Relaxed structures: Fe2SiGe

In Fe2SiGe, every Si atom was replaced by Al, Co or Sn. Each began in the structure of Fe2SiGe, and the atoms and the lattice relaxed within its symmetry.

Fe2SiGe (P4/mmm), relaxed in LDA (our DFT code):
{"group": "P4/mmm", "cell": {"a": 3.92, "c": 2.773}, "sites": [["Fe", "2f", 0, 0.5, 0], ["Ge", "1d", 0.5, 0.5, 0.5], ["Si", "1b", 0, 0, 0.5]]}

Fe2SiGe (P4/mmm), relaxed in vdW-DF3-opt1 (Quantum ESPRESSO):
{"group": "P4/mmm", "cell": {"a": 3.943, "c": 2.789}, "sites": [["Fe", "2f", 0, 0.5, 0], ["Ge", "1d", 0.5, 0.5, 0.5], ["Si", "1b", 0, 0, 0.5]]}

Fe2SnGe (P4/mmm), unstable to distortion according to a learned potential, relaxed in LDA (our DFT code):
{"group": "P4/mmm", "cell": {"a": 4.161, "c": 2.972}, "sites": [["Fe", "2f", 0, 0.5, 0], ["Ge", "1d", 0.5, 0.5, 0.5], ["Sn", "1b", 0, 0, 0.5]]}

Fe2SnGe (P4/mmm), unstable to distortion according to a learned potential, relaxed in vdW-DF3-opt1 (Quantum ESPRESSO):
{"group": "P4/mmm", "cell": {"a": 4.185, "c": 2.991}, "sites": [["Fe", "2f", 0, 0.5, 0], ["Ge", "1d", 0.5, 0.5, 0.5], ["Sn", "1b", 0, 0, 0.5]]}

Fe2SnGe (P4/mmm), unstable to distortion according to a learned potential, relaxed in r2SCAN (our DFT code):
{"group": "P4/mmm", "cell": {"a": 4.21, "c": 3.007}, "sites": [["Fe", "2f", 0, 0.5, 0], ["Ge", "1d", 0.5, 0.5, 0.5], ["Sn", "1b", 0, 0, 0.5]]}

Fe2SnGe (P4/mmm), unstable to distortion according to a learned potential, relaxed in HSE06 (our DFT code):
{"group": "P4/mmm", "cell": {"a": 4.184, "c": 2.986}, "sites": [["Fe", "2f", 0, 0.5, 0], ["Ge", "1d", 0.5, 0.5, 0.5], ["Sn", "1b", 0, 0, 0.5]]}

Fe2CoGe (P4/mmm), held on the lattice of Fe2SiGe, spin-polarized, relaxed in PBEsol (VASP):
{"group": "P4/mmm", "cell": {"a": 3.956, "c": 2.798}, "sites": [["Co", "1b", 0, 0, 0.5], ["Fe", "2f", 0, 0.5, 0], ["Ge", "1d", 0.5, 0.5, 0.5]]}

Fe2CoGe (P4/mmm), held on the lattice of Fe2SiGe, spin-polarized, relaxed in r2SCAN (our DFT code) (doubtful):
{"group": "P4/mmm", "cell": {"a": 3.952, "c": 2.795}, "sites": [["Co", "1b", 0, 0, 0.5], ["Fe", "2f", 0, 0.5, 0], ["Ge", "1d", 0.5, 0.5, 0.5]]}

Fe2CoGe (P4/mmm), held on the lattice of Fe2SiGe, spin-polarized, relaxed in HSE06 (our DFT code) (doubtful):
{"group": "P4/mmm", "cell": {"a": 3.922, "c": 2.774}, "sites": [["Co", "1b", 0, 0, 0.5], ["Fe", "2f", 0, 0.5, 0], ["Ge", "1d", 0.5, 0.5, 0.5]]}
